Relaxed crystal structures

CaCo3O(PO4)3 (P21/m), relaxed in r2SCANh:
{"group": "P2_1/m", "cell": {"a": 7.365, "b": 6.302, "c": 10.109, "beta": 100.25}, "sites": [["Ca", "2e", 0.3364, 0.25, 0.8026], ["Co", "2a", 0, 0, 0], ["Co", "2e", 0.3469, 0.25, 0.2032], ["Co", "2e", 0.7942, 0.25, 0.4344], ["P", "2e", 0.2214, 0.25, 0.488], ["P", "2e", 0.6824, 0.25, 0.1118], ["P", "2e", 0.74, 0.25, 0.7596], ["O", "2e", 0.0258, 0.25, 0.3997], ["O", "2e", 0.1261, 0.25, 0.0958], ["O", "2e", 0.3609, 0.25, 0.3956], ["O", "2e", 0.4897, 0.25, 0.0287], ["O", "2e", 0.6397, 0.25, 0.2557], ["O", "2e", 0.796, 0.25, 0.6227], ["O", "2e", 0.9211, 0.25, 0.8677], ["O", "4f", 0.2057, 0.5498, 0.9061], ["O", "4f", 0.2445, 0.0596, 0.5841], ["O", "4f", 0.3785, 0.5611, 0.2145]]}

Ba2Co(PO4)2 (P21/c), relaxed in r2SCAN+U:
{"group": "P2_1/c", "cell": {"a": 5.304, "b": 8.902, "c": 16.972, "beta": 107.28}, "sites": [["Ba", "4e", 0.0254, 0.1559, 0.2697], ["Ba", "4e", 0.1877, 0.7024, 0.9808], ["Co", "4e", 0.4062, 0.0139, 0.1354], ["P", "4e", 0.1861, 0.0918, 0.9229], ["P", "4e", 0.4187, 0.1106, 0.666], ["O", "4e", 0.1028, 0.6373, 0.6242], ["O", "4e", 0.2229, 0.0963, 0.0151], ["O", "4e", 0.2405, 0.5643, 0.391], ["O", "4e", 0.2452, 0.0307, 0.5879], ["O", "4e", 0.2896, 0.6133, 0.8332], ["O", "4e", 0.3122, 0.2275, 0.1688], ["O", "4e", 0.375, 0.202, 0.8987], ["O", "4e", 0.3913, 0.0266, 0.743]]}
